Relaxed structures from a DFT study of these cases:
- the sublimation Ga2(hmds)2(C7H17N2)2H2(s) → Ga2(hmds)2(C7H17N2)2H2(g) (C7H17N2 has SMILES CN(C)CC(C)(C)C[NH-]); molecular crystal, 2 formula units per primitive cell
- the sublimation 1/2 Ga2(hmds)2(C7H17N2)2H2(s) → GaC13H36N3Si2(g) (C7H17N2 has SMILES CN(C)CC(C)(C)C[NH-]); molecular crystal, 2 formula units per primitive cell
- solid Ga2(hmds)2(C7H17N2)2H2 (C7H17N2 has SMILES CN(C)CC(C)(C)C[NH-]); molecular crystal, 2 formula units per primitive cell
- gaseous Ga2(hmds)2(C7H17N2)2H2 (C7H17N2 has SMILES CN(C)CC(C)(C)C[NH-]); 2 formula units per primitive cell
- gaseous GaC13H36N3Si2, the monomer of Ga2(hmds)2(C7H17N2)2H2 (C7H17N2 has SMILES CN(C)CC(C)(C)C[NH-]); 2 formula units per primitive cell

They can include metastable forms, forms that only their symmetry keeps from distorting, and reference structures, such as a clean host or a free molecule. Many lattices were held, and may come from another functional.

The crystal (GaC13H36N3Si2), relaxed in rev-vdW-DF2 with the lattice free:
{"group": "P2_1/c", "cell": {"a": 12.01, "b": 14.035, "c": 12.872, "beta": 115.4}, "sites": [["C", "4e", 0.0433, 0.6558, 0.9093], ["C", "4e", 0.0746, 0.526, 0.6483], ["C", "4e", 0.147, 0.1681, 0.4124], ["C", "4e", 0.1523, 0.6987, 0.3934], ["C", "4e", 0.1541, 0.6591, 0.7804], ["C", "4e", 0.1585, 0.6919, 0.8967], ["C", "4e", 0.2482, 0.2111, 0.1286], ["C", "4e", 0.2757, 0.0497, 0.8801], ["C", "4e", 0.2776, 0.6619, 0.9995], ["C", "4e", 0.282, 0.5208, 0.7931], ["C", "4e", 0.4205, 0.1752, 0.5561], ["C", "4e", 0.4342, 0.5721, 0.2964], ["C", "4e", 0.4911, 0.1373, 0.8502], ["Ga", "4e", 0.1209, 0.5106, 0.0947], ["H", "4e", 0.0203, 0.0492, 0.8728], ["H", "4e", 0.0371, 0.6943, 0.9816], ["H", "4e", 0.0395, 0.1762, 0.6693], ["H", "4e", 0.0517, 0.1692, 0.4037], ["H", "4e", 0.0667, 0.6728, 0.3225], ["H", "4e", 0.0673, 0.6863, 0.7122], ["H", "4e", 0.0753, 0.0522, 0.1412], ["H", "4e", 0.0754, 0.5197, 0.8775], ["H", "4e", 0.1028, 0.5564, 0.5832], ["H", "4e", 0.1408, 0.6025, 0.1695], ["H", "4e", 0.1565, 0.6707, 0.4752], ["H", "4e", 0.1568, 0.2071, 0.1291], ["H", "4e", 0.1569, 0.1053, 0.3656], ["H", "4e", 0.1587, 0.2317, 0.3674], ["H", "4e", 0.1948, 0.0022, 0.8459], ["H", "4e", 0.2301, 0.6942, 0.7669], ["H", "4e", 0.2305, 0.6685, 0.3812], ["H", "4e", 0.2427, 0.1225, 0.8841], ["H", "4e", 0.2568, 0.1502, 0.0783], ["H", "4e", 0.2802, 0.6923, 0.0795], ["H", "4e", 0.2821, 0.0574, 0.2872], ["H", "4e", 0.2867, 0.584, 0.0107], ["H", "4e", 0.317, 0.5499, 0.7321], ["H", "4e", 0.3181, 0.2019, 0.2178], ["H", "4e", 0.3344, 0.0267, 0.9689], ["H", "4e", 0.3461, 0.5421, 0.8804], ["H", "4e", 0.3588, 0.6889, 0.9897], ["H", "4e", 0.3651, 0.6297, 0.2695], ["H", "4e", 0.4173, 0.2302, 0.4936], ["H", "4e", 0.4394, 0.1061, 0.5258], ["H", "4e", 0.4429, 0.6327, 0.6882], ["H", "4e", 0.4574, 0.6213, 0.5572], ["H", "4e", 0.4598, 0.2118, 0.8432], ["H", "4e", 0.4833, 0.5756, 0.241], ["H", "4e", 0.4983, 0.0875, 0.1147], ["H", "4e", 0.4988, 0.1924, 0.6384], ["N", "4e", 0.0408, 0.5521, 0.9297], ["N", "4e", 0.1574, 0.555, 0.7653], ["N", "4e", 0.2569, 0.0749, 0.6448], ["Si", "4e", 0.2681, 0.1718, 0.5659], ["Si", "4e", 0.3609, 0.0487, 0.7861]]}

A free molecule (26 C, 2 Ga, 72 H, 6 N and 4 Si atoms), relaxed in rev-vdW-DF2:
110
pbc="F F F"
H -0.277 2.202 -4.686
H -0.453 3.981 -4.793
H -1.771 2.977 -4.106
H -0.455 5.32 -2.674
H -1.782 4.258 -2.108
H -0.308 4.429 -1.122
H 0.277 -2.202 4.686
H 0.453 -3.981 4.793
H 1.771 -2.977 4.106
H 0.455 -5.32 2.674
H 0.308 -4.429 1.122
H 1.782 -4.258 2.108
H 3.925 2.971 -1.993
H 3.851 2.585 -3.732
H 4.189 1.298 -2.548
H 0.649 0.562 -3.553
H 1.918 1.175 -4.649
H 2.302 -0.075 -3.44
H -3.925 -2.971 1.993
H -3.851 -2.585 3.732
H -4.189 -1.298 2.548
H -0.649 -0.562 3.553
H -1.918 -1.175 4.649
H -2.302 0.075 3.44
H 1.691 3.959 -2.064
H 1.713 3.692 -3.818
H -1.691 -3.959 2.064
H -1.713 -3.692 3.818
H 2.537 0.595 -0.952
H 2.141 2.249 -0.463
H -2.537 -0.595 0.952
H -2.141 -2.249 0.463
H -3.246 -4.195 -2.951
H -2.199 -4.785 -4.259
H -3.083 -3.26 -4.459
H -1.067 -4.442 -0.924
H 0.616 -3.971 -1.295
H -0.174 -5.266 -2.224
H -0.128 -2.115 -5.133
H 0.478 -3.771 -4.871
H 1.195 -2.406 -3.979
H -4.564 -2.397 -2.503
H -5.238 -0.798 -2.123
H -4.315 -1.689 -0.891
H -3.053 -1.139 -5.006
H -2.049 0.304 -4.757
H -3.819 0.411 -4.597
H -2.672 1.035 -0.6
H -3.762 1.568 -1.89
H -2.008 1.756 -2.087
H 3.246 4.195 2.951
H 2.199 4.785 4.259
H 3.083 3.26 4.459
H 1.067 4.442 0.924
H -0.616 3.971 1.295
H 0.174 5.266 2.224
H 0.128 2.115 5.133
H -0.478 3.771 4.871
H -1.195 2.406 3.979
H 4.564 2.397 2.503
H 5.238 0.798 2.123
H 4.315 1.689 0.891
H 3.053 1.139 5.006
H 2.049 -0.304 4.757
H 3.819 -0.411 4.597
H 2.672 -1.035 0.6
H 3.762 -1.568 1.89
H 2.008 -1.756 2.087
H -0.158 1.625 -1.398
H 0.158 -1.625 1.398
H 1.448 -1.679 -1.316
H -1.448 1.679 1.316
N -0.11 3.205 -2.829
N 0.11 -3.205 2.829
N -1.36 -1.519 -2.204
N 1.36 1.519 2.204
C -0.678 3.084 -4.172
C -0.687 4.365 -2.151
C 0.678 -3.084 4.172
C 0.687 -4.365 2.151
C 3.602 2.213 -2.726
C 1.713 0.839 -3.619
C -3.602 -2.213 2.726
C -1.713 -0.839 3.619
C 1.363 3.26 -2.854
C -1.363 -3.26 2.854
C 2.098 1.922 -2.604
C -2.098 -1.922 2.604
C 1.852 1.437 -1.159
C -1.852 -1.437 1.159
C -2.536 -3.877 -3.731
C -0.339 -4.289 -1.739
C 0.25 -2.815 -4.37
C -4.368 -1.458 -1.968
C -2.943 -0.229 -4.396
C -2.788 1.087 -1.693
C 2.536 3.877 3.731
C 0.339 4.289 1.739
C -0.25 2.815 4.37
C 4.368 1.458 1.968
C 2.943 0.229 4.396
C 2.788 -1.087 1.693
N 0.467 1 -0.863
N -0.467 -1 0.863
Si -1.013 -3.043 -2.989
Si -2.792 -0.592 -2.546
Si 1.013 3.043 2.989
Si 2.792 0.592 2.546
Ga 0.076 -0.957 -1.094
Ga -0.076 0.957 1.094

A free molecule (13 C, 1 Ga, 36 H, 3 N and 2 Si atoms), relaxed in rev-vdW-DF2:
55
pbc="F F F"
H -0.653 0.458 0.908
H 1.733 2.672 -1.084
H -3.784 -0.446 0.192
H -4.407 -1.028 1.766
H -3.077 -1.901 0.935
H -2.877 -0.827 3.797
H -1.667 -1.732 2.833
H -1.241 -0.142 3.517
H -2.719 3.986 2.453
H -4.159 3.657 1.455
H -2.759 4.498 0.746
H -2.454 1.09 -0.772
H -3.997 1.953 -0.481
H -2.576 2.83 -1.102
H -0.607 3.372 0.502
H -0.655 2.711 2.146
H -2.585 1.626 3.029
H -4.056 1.33 2.085
H 1.887 -2.93 -2.938
H 2.23 -2.088 -4.464
H 0.726 -1.745 -3.575
H 4.752 -1.852 -1.996
H 5.034 -0.097 -1.923
H 4.936 -0.919 -3.499
H 1.361 1.278 -3.696
H 2.801 0.788 -4.61
H 2.968 1.863 -3.205
H 2.993 -3.48 -1.052
H 2.81 -3.819 0.68
H 4.041 -2.661 0.134
H -0.106 -2.825 -0.994
H -0.756 -1.631 0.151
H -0.143 -3.194 0.749
H 3.008 -0.655 2.101
H 1.831 -1.863 2.668
H 1.284 -0.225 2.221
N -0.193 1.321 0.601
N -2.485 -0.084 1.817
N 1.975 -0.336 -0.951
Ga 1.22 1.318 -0.539
C -3.49 -0.903 1.145
C -2.052 -0.725 3.056
C -3.058 3.7 1.443
C -2.899 2.03 -0.415
C -0.913 2.484 1.086
C -2.944 1.301 2.037
C -2.456 2.355 1.014
C 1.8 -1.963 -3.456
C 4.515 -0.893 -2.48
C 2.421 0.992 -3.595
C 3.018 -3.021 -0.052
C 0.028 -2.392 0.01
C 1.983 -1.033 1.957
Si 2.663 -0.554 -2.546
Si 1.75 -1.647 0.191

A free molecule (13 C, 1 Ga, 36 H, 3 N and 2 Si atoms), relaxed in rev-vdW-DF2:
55
pbc="F F F"
H -2.048 1.294 -0.727
H 1.639 1.917 -0.158
H -1.569 -0.561 1.714
H -0.68 -0.825 3.249
H -0.08 -1.53 1.703
H 1.533 0.221 3.557
H 2.001 -0.609 2.036
H 2.238 1.158 2.191
H -0.885 4.376 2.713
H -1.915 3.492 3.872
H -2.645 4.292 2.46
H -3.766 2.247 1.994
H -2.952 0.796 1.39
H -2.952 1.153 3.138
H -2.335 3.449 0.197
H -0.584 3.57 0.434
H 0.48 2.526 2.444
H -0.468 1.564 3.602
H 0.441 -3.353 -3.183
H -1.319 -3.546 -3.079
H -0.306 -3.92 -1.67
H -0.35 -0.381 -4.148
H -1.365 0.646 -3.113
H -2.073 -0.778 -3.925
H -2.061 -2.314 0.009
H -3.068 -2.03 -1.426
H -2.595 -0.665 -0.397
H 1.95 -1.957 -3.887
H 3.662 -1.681 -3.501
H 2.56 -0.299 -3.705
H 1.965 -3.818 -1.202
H 2.404 -3.057 0.342
H 3.649 -3.336 -0.898
H 3.585 -0.141 0.387
H 3.601 0.807 -1.114
H 4.599 -0.661 -0.972
N -1.201 1.802 -0.482
N 0.236 0.539 1.891
N 0.663 -0.775 -1.092
Ga 0.437 0.924 -0.274
C -0.577 -0.662 2.159
C 1.583 0.317 2.455
C -1.769 3.723 2.804
C -2.882 1.603 2.134
C -1.437 2.863 0.477
C -0.325 1.775 2.52
C -1.608 2.441 1.967
C -0.424 -3.227 -2.518
C -1.173 -0.397 -3.415
C -2.242 -1.615 -0.823
C 2.637 -1.324 -3.306
C 2.596 -3.044 -0.744
C 3.624 -0.215 -0.71
Si -0.714 -1.456 -1.926
Si 2.286 -1.32 -1.449
